Relaxed structures from a DFT study of the coincidence interface of Al(111) with Al2-terminated α-Al2O3(0001)

They can include metastable forms and reference structures, such as a clean host or a free molecule. Learned potentials proposed many of the starting structures, and made any amorphous part.

A slab (Al86O48), relaxed in r2SCAN with the first 20 atoms held:
134
Lattice="8.4746 4.8928 0 -8.4746 4.8928 0 0 0 30.7618" pbc="T T F"
O 1.295 0.748 23.432
O -2.942 3.194 23.432
O 2.937 3.194 23.432
O 5.533 3.194 23.432
O -0.003 3.392 23.432
O -1.301 5.641 23.432
O 1.295 5.641 23.432
O 7.174 5.641 23.432
O -4.24 5.839 23.432
O 4.235 5.839 23.432
O 2.937 8.087 23.432
O -0.003 8.285 23.432
Al 1.41 2.445 24.274
Al -2.828 4.891 24.274
Al 5.647 4.891 24.274
Al 1.41 7.338 24.274
Al 4.235 2.445 24.758
Al -0.003 4.891 24.758
Al 8.472 4.891 24.758
Al 4.235 7.338 24.758
Al -1.505 0.874 6.819
Al 1.319 0.896 6.795
Al -5.754 3.328 6.832
Al -2.914 3.336 6.83
Al -0.084 3.325 6.797
Al 2.72 3.324 6.801
Al 5.555 3.327 6.814
Al -4.328 5.781 6.832
Al -1.508 5.777 6.802
Al 1.313 5.773 6.814
Al 4.144 5.77 6.821
Al -0.098 8.223 6.803
Al -0.097 0.06 9.142
Al -4.317 2.506 9.126
Al 1.325 2.52 9.141
Al 5.555 4.941 9.132
Al -2.895 4.959 9.142
Al -0.084 4.97 9.148
Al 2.731 4.955 9.146
Al 1.31 7.409 9.143
Al -1.481 2.517 9.164
Al 4.147 2.511 9.176
Al -5.739 4.964 9.159
Al -1.508 7.397 9.159
Al -2.914 1.688 11.394
Al -4.336 4.147 11.435
Al -1.503 4.148 11.447
Al 4.158 4.14 11.449
Al 6.99 4.15 11.45
Al -0.087 6.563 11.442
Al 2.731 6.585 11.398
Al -0.066 1.674 11.481
Al 2.713 1.69 11.503
Al 1.329 4.134 11.455
Al -7.154 4.152 11.454
Al -2.914 6.588 11.463
Al -1.511 0.915 13.745
Al -5.77 3.34 13.733
Al -2.919 3.322 13.692
Al -0.092 3.257 13.717
Al 5.618 3.364 13.739
Al 1.401 5.794 13.741
Al 4.174 5.795 13.692
Al -0.061 8.15 13.715
Al 2.727 3.37 13.756
Al -4.406 5.694 13.76
Al -1.556 5.768 13.773
Al 4.204 2.471 15.796
Al -0.027 4.893 15.789
Al 8.408 4.871 15.777
Al -1.503 2.425 16.198
Al -5.541 4.818 16.225
Al 2.808 4.969 16.211
Al -1.443 7.314 16.165
O 0.011 1.489 16.97
O 2.92 1.692 17
O 4.217 3.951 17.014
O -1.31 4.137 17.01
O 1.276 4.14 17.017
O -7.174 4.159 16.952
O -0.027 6.389 17.026
O -2.959 6.605 17.033
O -1.301 9.015 17.017
O -4.208 4.024 17.07
O 2.846 6.549 17.052
O 5.614 6.53 17.059
Al 1.404 2.442 17.812
Al -2.833 4.888 17.847
Al 5.643 4.902 17.832
Al 1.413 7.335 17.817
Al 4.237 7.329 18.069
Al 4.235 2.45 18.402
Al -0.007 4.888 18.396
Al 0 9.784 18.389
O 1.412 0.952 19.143
O 0.113 3.178 19.149
O -2.821 3.414 19.146
O 4.364 5.626 19.136
O 0.114 8.086 19.144
O 2.68 8.086 19.123
O 2.694 3.192 19.152
O 5.652 3.398 19.16
O -1.535 5.644 19.16
O 6.966 5.62 19.182
O -4.12 5.667 19.192
O 1.381 5.834 19.188
Al -1.442 2.448 19.948
Al -5.646 4.866 19.946
Al 2.837 4.912 19.946
Al -1.414 7.339 19.974
Al 1.408 2.445 20.482
Al -2.833 4.879 20.476
Al 5.641 4.9 20.47
Al 1.422 7.337 20.462
O -2.705 1.701 21.293
O -0.121 1.7 21.296
O -1.413 3.938 21.294
O -6.947 4.145 21.287
O -4.367 4.142 21.293
O 1.53 4.143 21.296
O 4.114 4.144 21.29
O -5.657 6.383 21.296
O 2.826 6.382 21.29
O -2.704 6.589 21.299
O -0.123 6.599 21.294
O -1.418 8.828 21.295
Al -0.001 4.894 22.09
Al 8.471 4.892 22.089
Al -4.241 7.335 22.09
Al 4.235 7.337 22.081
Al -1.412 2.445 22.61
Al -5.654 4.892 22.609
Al 2.821 4.889 22.609
Al -1.416 7.338 22.617

A slab (Al83O48), relaxed in r2SCAN with the first 20 atoms held:
131
Lattice="8.4746 4.8928 0 -8.4746 4.8928 0 0 0 30.7618" pbc="T T F"
O -1.298 0.749 23.432
O 1.298 0.749 23.432
O -5.535 3.196 23.432
O -2.939 3.196 23.432
O 2.939 3.196 23.432
O 5.535 3.196 23.432
O 0 3.394 23.432
O -1.298 5.642 23.432
O 1.298 5.642 23.432
O -4.237 5.84 23.432
O 4.237 5.84 23.432
O 0 8.287 23.432
Al 1.412 2.446 24.274
Al -2.825 4.893 24.274
Al 5.65 4.893 24.274
Al 1.412 7.339 24.274
Al 0 0 24.758
Al -4.237 2.446 24.758
Al 4.237 2.446 24.758
Al 0 4.893 24.758
Al -1.303 0.833 6.918
Al -5.561 3.278 6.88
Al -2.717 3.283 6.921
Al 0.115 3.285 6.926
Al 2.923 3.279 6.894
Al -6.962 5.729 6.906
Al -4.129 5.725 6.902
Al -1.285 5.723 6.932
Al 1.507 5.712 6.903
Al 4.34 5.717 6.89
Al -2.711 8.171 6.916
Al 0.108 8.169 6.909
Al -4.145 2.449 9.203
Al 1.506 2.473 9.238
Al -8.371 4.921 9.24
Al -5.543 4.908 9.237
Al -2.711 4.898 9.227
Al 2.928 4.896 9.239
Al 5.751 4.895 9.23
Al -4.135 7.332 9.214
Al 1.529 7.354 9.2
Al -1.322 2.452 9.269
Al 0.117 4.915 9.266
Al -1.297 7.348 9.263
Al -2.753 1.664 11.549
Al -6.972 4.042 11.507
Al -4.12 4.078 11.483
Al 4.327 4.072 11.539
Al -2.72 6.558 11.55
Al -1.273 8.987 11.541
Al 0.125 1.702 11.602
Al 2.923 1.692 11.557
Al -1.245 4.101 11.557
Al 1.543 4.101 11.576
Al 0.143 6.532 11.603
Al 2.894 6.502 11.562
Al -5.553 3.255 13.705
Al -6.946 5.611 13.731
Al -1.445 0.885 13.776
Al -2.612 3.323 13.814
Al -4.177 5.674 13.753
Al -1.327 5.763 13.772
Al -2.62 8.207 13.816
Al 3.858 5.345 13.879
Al 0.006 0.093 15.776
Al -4.2 7.341 15.769
Al 4.228 7.325 15.778
Al -5.649 4.893 16.137
Al -1.454 2.523 16.233
Al -1.38 7.243 16.239
Al 2.787 4.895 16.297
O -0.008 1.542 16.982
O 2.947 1.71 16.982
O -4.257 3.935 17.024
O 4.248 3.925 17.033
O 1.379 4.096 17.026
O -7.188 4.164 16.994
O 0.019 6.493 17.046
O -2.944 6.577 17.02
O 2.93 6.603 17.029
O 5.511 6.569 17.017
O -1.273 9.035 16.986
O -1.384 4.103 17.059
Al 1.419 2.469 17.821
Al -2.825 4.871 17.839
Al 5.666 4.88 17.825
Al 1.392 7.351 17.841
Al 0.001 4.896 18.062
Al -8.468 4.891 18.389
Al -4.232 7.333 18.393
Al 4.222 7.336 18.4
O 1.418 0.951 19.14
O 0.135 3.185 19.127
O 5.665 3.401 19.15
O -1.548 5.636 19.133
O 6.943 5.642 19.139
O 1.416 5.859 19.132
O 2.726 3.175 19.18
O -2.854 3.386 19.187
O -4.129 5.636 19.156
O 4.355 5.629 19.157
O 0.125 8.114 19.185
O 2.697 8.096 19.162
Al -1.392 2.468 19.946
Al -5.653 4.896 19.978
Al 2.797 4.897 19.954
Al -1.401 7.311 19.953
Al 1.407 2.458 20.464
Al -2.815 4.893 20.473
Al 5.647 4.891 20.489
Al 1.409 7.33 20.475
O -2.702 1.697 21.294
O -0.119 1.699 21.283
O -1.408 3.935 21.289
O -6.941 4.147 21.297
O 4.118 4.145 21.296
O -4.358 4.151 21.298
O 1.533 4.151 21.29
O -5.656 6.384 21.293
O 2.825 6.386 21.291
O -2.707 6.593 21.29
O -0.124 6.592 21.291
O -1.414 8.833 21.295
Al 0 -0.001 22.092
Al -4.235 2.448 22.093
Al 4.234 2.445 22.093
Al 0 4.893 22.083
Al -1.413 2.445 22.612
Al -5.65 4.892 22.622
Al 2.827 4.892 22.616
Al -1.414 7.341 22.615

A slab (Al83O48), relaxed in r2SCAN with the first 20 atoms held:
131
Lattice="8.4746 4.8928 0 -8.4746 4.8928 0 0 0 30.7618" pbc="T T F"
O -1.298 0.749 23.432
O 1.298 0.749 23.432
O -5.535 3.196 23.432
O -2.939 3.196 23.432
O 2.939 3.196 23.432
O 5.535 3.196 23.432
O 0 3.394 23.432
O -1.298 5.642 23.432
O 1.298 5.642 23.432
O -4.237 5.84 23.432
O 4.237 5.84 23.432
O 0 8.287 23.432
Al 1.412 2.446 24.274
Al -2.825 4.893 24.274
Al 5.65 4.893 24.274
Al 1.412 7.339 24.274
Al 0 0 24.758
Al -4.237 2.446 24.758
Al 4.237 2.446 24.758
Al 0 4.893 24.758
Al 1.379 0.806 6.812
Al -0.008 3.247 6.836
Al 5.608 3.244 6.847
Al -4.254 5.686 6.832
Al -1.416 5.668 6.848
Al 7.035 5.682 6.822
Al -0.019 8.13 6.826
Al 2.788 8.107 6.841
Al -2.854 3.241 6.856
Al 2.789 3.24 6.86
Al 1.387 5.67 6.873
Al 4.205 5.677 6.878
Al 8.437 4.89 9.148
Al -1.458 2.403 9.211
Al 4.177 2.434 9.153
Al 1.397 2.463 9.155
Al -2.841 4.848 9.154
Al -5.677 4.87 9.172
Al 0.021 4.864 9.163
Al 5.573 4.865 9.165
Al -1.432 7.321 9.183
Al 1.389 7.283 9.157
Al 4.172 7.264 9.19
Al 1.402 4.048 11.439
Al 1.369 8.922 11.443
Al 2.786 1.653 11.508
Al -4.259 4.036 11.471
Al -1.367 4.063 11.491
Al 4.168 4.056 11.468
Al 7.042 4.083 11.46
Al 2.766 6.444 11.53
Al -2.883 6.503 11.452
Al 0.015 6.467 11.493
Al 5.623 6.515 11.538
Al -0.005 1.672 11.558
Al 5.618 3.293 13.694
Al -7.044 5.645 13.709
Al -4.31 5.633 13.737
Al -1.475 5.734 13.68
Al 2.773 8.101 13.719
Al -2.709 3.302 13.783
Al 6.959 5.762 13.804
Al -0.072 8.063 13.754
Al 3.844 5.403 13.864
Al -0.011 0.022 15.789
Al -4.183 7.307 15.771
Al 4.217 7.334 15.779
Al -5.662 4.896 16.148
Al -1.452 2.484 16.229
Al -1.322 7.294 16.204
Al 2.793 4.895 16.296
O -0.006 1.518 16.996
O 2.949 1.705 16.982
O -4.258 3.937 17.015
O 4.248 3.919 17.022
O -1.38 4.081 17.039
O 1.384 4.087 17.017
O 7.179 4.149 17.024
O -7.178 4.167 17.026
O -2.917 6.58 16.986
O 2.93 6.603 17.031
O 5.501 6.564 17.015
O 0.021 6.482 17.052
Al 1.416 2.462 17.818
Al -2.812 4.874 17.816
Al 5.655 4.88 17.835
Al 1.391 7.348 17.845
Al 0.001 4.888 18.049
Al 0.003 0.006 18.396
Al -4.233 7.336 18.39
Al 4.223 7.337 18.399
O 1.421 0.955 19.149
O 0.135 3.185 19.123
O -4.126 5.637 19.144
O -1.549 5.631 19.122
O 1.419 5.857 19.133
O 2.727 3.176 19.178
O -2.853 3.386 19.181
O 5.657 3.398 19.155
O 4.353 5.627 19.157
O 6.938 5.646 19.153
O 0.124 8.114 19.19
O 2.702 8.095 19.166
Al -1.392 2.47 19.944
Al -1.402 7.307 19.945
Al -5.65 4.896 19.974
Al 2.795 4.896 19.953
Al 1.408 2.456 20.462
Al -2.814 4.892 20.46
Al 5.649 4.893 20.493
Al 1.409 7.33 20.474
O -2.705 1.699 21.298
O -0.118 1.701 21.286
O -1.408 3.936 21.286
O -6.939 4.147 21.299
O 1.533 4.149 21.29
O 4.118 4.146 21.298
O -4.356 4.153 21.295
O -5.653 6.384 21.293
O 2.825 6.386 21.293
O -2.706 6.59 21.286
O -0.125 6.59 21.29
O -1.415 8.832 21.298
Al 0 -0.001 22.091
Al -4.236 2.449 22.091
Al 4.236 2.445 22.09
Al 0 4.891 22.08
Al -1.414 2.445 22.609
Al -5.65 4.893 22.618
Al 2.827 4.892 22.613
Al -1.413 7.341 22.61

A slab (Al84O48), relaxed in r2SCAN with the first 20 atoms held:
132
Lattice="8.4746 4.8928 0 -8.4746 4.8928 0 0 0 30.7618" pbc="T T F"
O 1.295 0.748 23.432
O -2.942 3.195 23.432
O 2.936 3.195 23.432
O 5.533 3.195 23.432
O -0.003 3.393 23.432
O -1.301 5.641 23.432
O 1.295 5.641 23.432
O 7.174 5.641 23.432
O -4.24 5.839 23.432
O 4.235 5.839 23.432
O 2.936 8.088 23.432
O -0.003 8.286 23.432
Al 1.41 2.445 24.274
Al -2.828 4.892 24.274
Al 5.647 4.892 24.274
Al 1.41 7.338 24.274
Al 4.235 2.445 24.758
Al -0.003 4.892 24.758
Al 8.472 4.892 24.758
Al 4.235 7.338 24.758
Al 1.494 5.6 6.846
Al -2.738 3.141 6.887
Al 0.091 3.133 6.882
Al 2.907 3.142 6.855
Al -6.987 5.577 6.886
Al -4.154 5.584 6.871
Al -1.328 5.597 6.873
Al 4.329 5.596 6.877
Al 7.156 5.574 6.888
Al -2.733 8.042 6.882
Al 0.088 8.048 6.868
Al 2.901 8.04 6.886
Al -1.323 2.334 9.215
Al 1.496 2.334 9.19
Al -5.563 4.775 9.229
Al -2.746 4.779 9.19
Al 0.077 4.789 9.192
Al 2.906 4.766 9.189
Al 5.758 4.759 9.216
Al -4.164 7.225 9.179
Al -1.33 7.22 9.229
Al 1.502 7.205 9.181
Al 4.342 7.197 9.214
Al 0.106 9.656 9.214
Al 1.486 3.954 11.448
Al 0.074 1.497 11.497
Al -4.162 3.945 11.506
Al 4.322 3.949 11.469
Al -1.316 3.961 11.508
Al -5.555 6.387 11.519
Al -2.74 6.416 11.5
Al 0.102 6.448 11.526
Al 2.897 6.431 11.513
Al 5.763 6.375 11.562
Al 1.492 8.825 11.563
Al -1.285 8.864 11.551
Al 2.843 3.185 13.729
Al 1.521 5.59 13.723
Al 4.273 5.583 13.744
Al -1.349 5.717 13.743
Al 0.029 3.048 13.807
Al -2.688 3.149 13.761
Al -4.188 5.495 13.806
Al -6.963 5.582 13.752
Al -2.681 8.088 13.758
Al 4.229 2.445 15.806
Al 0.027 4.922 15.789
Al 4.315 7.284 15.774
Al 2.825 4.883 16.145
Al -1.325 2.443 16.238
Al -5.744 4.918 16.238
Al -1.437 7.389 16.225
O -2.902 1.682 16.993
O 2.932 1.708 17.025
O -4.246 3.926 16.97
O 4.226 3.936 17.028
O -1.291 4.167 17.026
O 1.3 4.165 17.037
O 0.003 6.415 16.99
O -2.958 6.577 17.025
O 2.964 6.59 16.987
O -1.376 8.981 17.039
O 1.383 8.974 17.044
O 0.01 1.591 17.057
Al 1.392 2.452 17.846
Al -2.837 4.883 17.819
Al 5.67 4.872 17.827
Al 1.422 7.35 17.825
Al 0.001 9.777 18.058
Al 4.226 2.446 18.41
Al -0.003 4.899 18.401
Al 4.233 7.329 18.388
O 1.416 0.966 19.134
O -2.826 3.398 19.138
O 4.349 5.635 19.148
O 6.926 5.629 19.131
O 0.131 8.073 19.131
O 0.12 3.22 19.191
O 2.701 3.198 19.168
O 5.624 3.387 19.188
O -4.125 5.624 19.15
O -1.54 5.645 19.156
O 1.419 5.847 19.15
O 2.728 8.065 19.18
Al -1.407 2.415 19.947
Al -1.394 7.36 19.95
Al -5.682 4.893 19.951
Al 2.824 4.894 19.977
Al 1.405 2.435 20.477
Al -2.828 4.893 20.487
Al 5.659 4.891 20.468
Al 1.404 7.347 20.466
O -2.709 1.699 21.286
O -0.127 1.696 21.292
O -1.42 3.937 21.294
O -6.943 4.148 21.29
O -4.358 4.146 21.295
O 1.532 4.145 21.298
O 4.116 4.152 21.296
O -5.651 6.384 21.292
O 2.819 6.383 21.294
O -2.708 6.59 21.297
O -0.121 6.591 21.289
O -1.411 8.827 21.291
Al 4.236 2.448 22.093
Al -0.003 4.89 22.092
Al 4.233 7.338 22.091
Al -0.002 9.783 22.082
Al -1.416 2.446 22.612
Al -5.65 4.892 22.614
Al 2.822 4.892 22.621
Al -1.416 7.337 22.613

A slab (Al84O48), relaxed in r2SCAN with the first 20 atoms held:
132
Lattice="8.4746 4.8928 0 -8.4746 4.8928 0 0 0 30.7618" pbc="T T F"
O 1.295 0.748 23.432
O -2.942 3.195 23.432
O 2.936 3.195 23.432
O 5.533 3.195 23.432
O -0.003 3.393 23.432
O -1.301 5.641 23.432
O 1.295 5.641 23.432
O 7.174 5.641 23.432
O -4.24 5.839 23.432
O 4.235 5.839 23.432
O 2.936 8.088 23.432
O -0.003 8.286 23.432
Al 1.41 2.445 24.274
Al -2.828 4.892 24.274
Al 5.647 4.892 24.274
Al 1.41 7.338 24.274
Al 4.235 2.445 24.758
Al -0.003 4.892 24.758
Al 8.472 4.892 24.758
Al 4.235 7.338 24.758
Al -5.603 3.284 6.838
Al -2.766 3.281 6.848
Al 2.904 3.273 6.827
Al -6.995 5.723 6.829
Al -4.159 5.725 6.832
Al 4.3 5.73 6.843
Al -2.752 8.184 6.848
Al 0.066 8.19 6.838
Al -1.342 0.838 6.872
Al 0.075 3.273 6.872
Al -1.348 5.74 6.867
Al 1.462 5.732 6.853
Al -4.154 2.453 9.202
Al -1.349 2.502 9.218
Al 1.48 2.479 9.179
Al -8.39 4.921 9.163
Al -5.574 4.91 9.183
Al -2.752 4.919 9.19
Al 0.054 4.937 9.229
Al 2.896 4.913 9.171
Al 5.726 4.904 9.189
Al -4.18 7.364 9.156
Al -1.341 7.377 9.224
Al 1.496 7.367 9.164
Al -2.724 1.654 11.533
Al 0.031 1.651 11.484
Al -7.038 4.111 11.5
Al -4.167 4.087 11.481
Al 1.438 4.111 11.478
Al 4.308 4.104 11.465
Al 7.144 4.126 11.529
Al -2.752 6.546 11.49
Al -5.574 6.558 11.462
Al 0.078 6.596 11.526
Al 2.881 6.557 11.482
Al -0.004 3.158 13.747
Al -2.676 3.26 13.735
Al 2.836 3.317 13.739
Al -6.975 5.747 13.711
Al -4.143 5.653 13.731
Al 4.333 5.656 13.747
Al -1.341 5.752 13.706
Al -5.7 3.337 13.764
Al 1.523 5.736 13.751
Al -2.696 8.172 13.763
Al -4.213 2.449 15.779
Al 4.196 2.433 15.803
Al 0.026 4.925 15.789
Al -1.352 2.443 16.227
Al -5.73 4.846 16.207
Al 2.837 4.902 16.17
Al -1.438 7.387 16.227
O -0.007 1.596 17.044
O -2.919 1.691 16.993
O -4.226 3.94 17.011
O 4.221 3.935 17.027
O -1.294 4.174 17.009
O 1.301 4.167 17.025
O 0.001 6.416 16.99
O -5.549 6.579 17.004
O -2.96 6.581 17.013
O 2.963 6.582 17.03
O -1.383 8.983 17.032
O 1.372 8.98 17.055
Al 1.39 2.441 17.826
Al -2.832 4.892 17.827
Al 5.665 4.879 17.822
Al 1.419 7.355 17.832
Al -0.004 9.782 18.052
Al 4.226 2.446 18.406
Al 0 4.899 18.4
Al 4.238 7.332 18.393
O 1.412 0.971 19.129
O -2.818 3.4 19.149
O 6.926 5.629 19.126
O 0.128 8.073 19.133
O 0.119 3.221 19.184
O 2.7 3.199 19.158
O 5.624 3.386 19.185
O -4.122 5.631 19.156
O -1.539 5.646 19.152
O 4.354 5.634 19.156
O 1.415 5.845 19.156
O 2.727 8.068 19.189
Al -1.405 2.415 19.945
Al -5.683 4.897 19.945
Al -1.395 7.361 19.948
Al 2.823 4.894 19.975
Al 1.405 2.436 20.466
Al -2.828 4.892 20.489
Al 5.658 4.891 20.464
Al 1.404 7.349 20.468
O -2.707 1.698 21.287
O -0.127 1.697 21.289
O -1.417 3.938 21.296
O -4.358 4.147 21.298
O 1.533 4.144 21.296
O 4.115 4.149 21.296
O -6.944 4.151 21.291
O -5.653 6.385 21.289
O 2.819 6.382 21.296
O -2.707 6.59 21.298
O -0.122 6.592 21.291
O -1.412 8.828 21.291
Al 4.236 2.447 22.09
Al -0.002 4.89 22.09
Al 8.471 4.892 22.08
Al 4.233 7.338 22.089
Al -1.416 2.447 22.609
Al -5.65 4.892 22.609
Al 2.822 4.892 22.617
Al -1.416 7.337 22.61

A slab (Al85O48), relaxed in r2SCAN with the first 20 atoms held:
133
Lattice="8.4746 4.8928 0 -8.4746 4.8928 0 0 0 30.7618" pbc="T T F"
O 1.295 0.748 23.432
O -2.942 3.194 23.432
O 2.937 3.194 23.432
O 5.533 3.194 23.432
O -0.003 3.392 23.432
O -1.301 5.641 23.432
O 1.295 5.641 23.432
O 7.174 5.641 23.432
O -4.24 5.839 23.432
O 4.235 5.839 23.432
O 2.937 8.087 23.432
O -0.003 8.285 23.432
Al 1.41 2.445 24.274
Al -2.828 4.891 24.274
Al 5.647 4.891 24.274
Al 1.41 7.338 24.274
Al 4.235 2.445 24.758
Al -0.003 4.891 24.758
Al 8.472 4.891 24.758
Al 4.235 7.338 24.758
Al -1.444 0.966 6.844
Al 1.383 0.979 6.825
Al -0.023 3.399 6.84
Al 2.787 3.406 6.843
Al 5.614 3.419 6.839
Al -1.441 5.855 6.833
Al 4.211 5.86 6.83
Al -0.03 8.305 6.847
Al -5.681 3.403 6.872
Al -2.853 3.408 6.856
Al -4.265 5.859 6.882
Al 1.386 5.855 6.857
Al -0.025 0.137 9.163
Al -4.25 2.596 9.154
Al -1.432 2.584 9.213
Al 1.377 2.599 9.161
Al 4.206 2.616 9.224
Al -2.836 5.05 9.168
Al -0.024 5.043 9.167
Al 2.796 5.042 9.182
Al 5.623 5.031 9.154
Al -5.675 5.058 9.192
Al -1.434 7.484 9.167
Al 1.395 7.489 9.191
Al -0.01 1.738 11.493
Al -2.887 1.754 11.471
Al 2.75 1.771 11.522
Al -7.093 4.241 11.483
Al -4.278 4.221 11.459
Al -1.439 4.215 11.482
Al 1.399 4.22 11.499
Al 7.038 4.228 11.462
Al 4.219 4.252 11.513
Al -0.024 6.638 11.454
Al -2.857 6.677 11.482
Al 2.823 6.652 11.469
Al -1.503 0.987 13.749
Al -0.003 3.289 13.716
Al -5.726 3.424 13.748
Al -2.881 3.372 13.711
Al 5.662 3.432 13.742
Al -4.358 5.774 13.746
Al -0.016 8.224 13.706
Al 2.815 3.495 13.773
Al -1.501 5.841 13.775
Al 1.482 5.874 13.769
Al 4.208 2.495 15.795
Al -0.046 4.898 15.791
Al 8.401 4.886 15.779
Al -1.513 2.424 16.191
Al -5.545 4.818 16.22
Al 2.784 4.949 16.235
Al -1.439 7.321 16.17
O 0.008 1.494 16.973
O 2.921 1.7 16.991
O 4.219 3.964 17.016
O -1.315 4.141 17.005
O 1.265 4.14 17.023
O -7.177 4.164 16.96
O -0.023 6.393 17.025
O 2.85 6.544 17.04
O -2.959 6.615 17.034
O -1.301 9.02 17.02
O -4.211 4.031 17.07
O 5.61 6.532 17.059
Al 1.401 2.438 17.814
Al -2.836 4.893 17.845
Al 5.645 4.908 17.837
Al 1.418 7.337 17.813
Al 4.238 7.331 18.065
Al 4.236 2.451 18.402
Al -0.006 4.888 18.399
Al 0.003 9.782 18.39
O 1.414 0.954 19.143
O 2.695 3.194 19.15
O -2.82 3.416 19.144
O 4.364 5.629 19.138
O 0.115 8.085 19.145
O 2.682 8.085 19.119
O 0.113 3.179 19.151
O 5.652 3.4 19.161
O -1.535 5.646 19.158
O 6.967 5.621 19.182
O -4.12 5.669 19.19
O 1.384 5.835 19.185
Al -1.443 2.448 19.948
Al -5.645 4.865 19.945
Al 2.838 4.913 19.948
Al -1.413 7.34 19.975
Al 1.408 2.446 20.483
Al -2.833 4.879 20.475
Al 5.641 4.9 20.471
Al 1.421 7.337 20.46
O -2.705 1.702 21.292
O -0.12 1.699 21.296
O -1.413 3.939 21.293
O -6.946 4.145 21.285
O -4.367 4.143 21.291
O 1.53 4.144 21.295
O 4.114 4.144 21.29
O -5.657 6.384 21.295
O 2.826 6.383 21.289
O -2.704 6.589 21.298
O -0.122 6.598 21.293
O -1.417 8.828 21.296
Al -0.001 4.894 22.09
Al 8.471 4.892 22.089
Al -4.241 7.335 22.09
Al 4.234 7.337 22.081
Al -1.412 2.445 22.611
Al -5.654 4.892 22.609
Al 2.821 4.89 22.61
Al -1.415 7.338 22.618

A slab (Al85O48), relaxed in r2SCAN with the first 20 atoms held:
133
Lattice="8.4746 4.8928 0 -8.4746 4.8928 0 0 0 30.7618" pbc="T T F"
O 1.295 0.748 23.432
O -2.942 3.194 23.432
O 2.937 3.194 23.432
O 5.533 3.194 23.432
O -0.003 3.392 23.432
O -1.301 5.641 23.432
O 1.295 5.641 23.432
O 7.174 5.641 23.432
O -4.24 5.839 23.432
O 4.235 5.839 23.432
O 2.937 8.087 23.432
O -0.003 8.285 23.432
Al 1.41 2.445 24.274
Al -2.828 4.891 24.274
Al 5.647 4.891 24.274
Al 1.41 7.338 24.274
Al 4.235 2.445 24.758
Al -0.003 4.891 24.758
Al 8.472 4.891 24.758
Al 4.235 7.338 24.758
Al -1.241 0.885 6.838
Al -2.655 3.331 6.841
Al 0.176 3.329 6.836
Al 2.997 3.333 6.844
Al -6.889 5.786 6.842
Al -1.244 5.78 6.819
Al 4.416 5.782 6.841
Al -2.654 8.226 6.824
Al 0.165 8.217 6.842
Al -5.474 3.323 6.861
Al -4.056 5.779 6.853
Al 1.585 5.783 6.859
Al -2.634 4.982 9.142
Al 5.83 4.968 9.149
Al -4.057 2.532 9.154
Al -1.23 2.512 9.183
Al 1.582 2.515 9.163
Al -8.3 4.944 9.164
Al -5.486 4.97 9.171
Al 0.172 4.953 9.156
Al 3 4.961 9.174
Al -4.053 7.436 9.179
Al -1.232 7.409 9.173
Al 1.582 7.403 9.173
Al -4.065 4.185 11.434
Al 0.168 6.586 11.443
Al -2.685 1.7 11.455
Al 0.179 1.683 11.461
Al -6.876 4.158 11.504
Al -1.252 4.16 11.457
Al 1.572 4.165 11.471
Al 4.42 4.172 11.511
Al -5.475 6.591 11.473
Al -2.676 6.602 11.476
Al 3.001 6.574 11.453
Al -1.237 9.055 11.465
Al -1.375 0.944 13.726
Al 0.153 3.248 13.726
Al -5.421 3.308 13.701
Al -2.682 3.357 13.681
Al 2.97 3.369 13.705
Al -1.322 5.807 13.713
Al -2.632 8.214 13.738
Al 0.177 8.152 13.744
Al -6.74 5.741 13.834
Al 1.654 5.776 13.789
Al -0.007 0.008 15.787
Al 4.27 2.53 15.772
Al -0.028 4.873 15.79
Al -1.389 7.341 16.145
Al -1.487 2.408 16.197
Al 2.794 4.976 16.242
Al -5.636 4.827 16.264
O 0.012 1.496 17.012
O 2.963 1.713 16.989
O 4.236 3.985 16.979
O -4.236 4.054 17.045
O -1.307 4.134 17
O 1.285 4.138 17.021
O -0.013 6.379 17.028
O 5.612 6.541 17.05
O -2.946 6.603 16.979
O -1.283 9.028 17.023
O 1.289 9.029 17.03
O 2.854 6.557 17.059
Al 1.414 2.443 17.819
Al -2.839 4.892 17.822
Al 5.658 4.915 17.828
Al 1.416 7.321 17.846
Al -4.234 2.45 18.061
Al 4.236 2.446 18.39
Al -0.01 4.888 18.399
Al 0.003 9.776 18.398
O 1.424 0.957 19.148
O 2.702 3.198 19.142
O -2.824 3.417 19.128
O 5.651 3.393 19.143
O -1.54 5.646 19.149
O 4.368 5.626 19.133
O 2.689 8.082 19.137
O 0.117 3.184 19.155
O 6.965 5.62 19.186
O -4.115 5.668 19.18
O 1.384 5.833 19.19
O 0.112 8.078 19.165
Al -1.443 2.45 19.945
Al 2.843 4.913 19.948
Al -5.64 4.865 19.951
Al -1.418 7.338 19.975
Al 1.409 2.445 20.486
Al -2.832 4.882 20.465
Al 5.641 4.902 20.466
Al 1.42 7.339 20.475
O -2.707 1.705 21.29
O -0.121 1.699 21.296
O -1.414 3.939 21.287
O -6.946 4.147 21.292
O -4.363 4.145 21.29
O 1.533 4.142 21.295
O 4.116 4.144 21.287
O -5.653 6.385 21.294
O 2.827 6.381 21.292
O -2.704 6.59 21.294
O -0.124 6.594 21.298
O -1.422 8.828 21.295
Al -0.001 4.892 22.091
Al 8.469 4.892 22.091
Al -4.239 7.336 22.09
Al 4.235 7.339 22.081
Al -1.413 2.445 22.61
Al -5.654 4.893 22.612
Al 2.822 4.89 22.611
Al -1.415 7.337 22.618
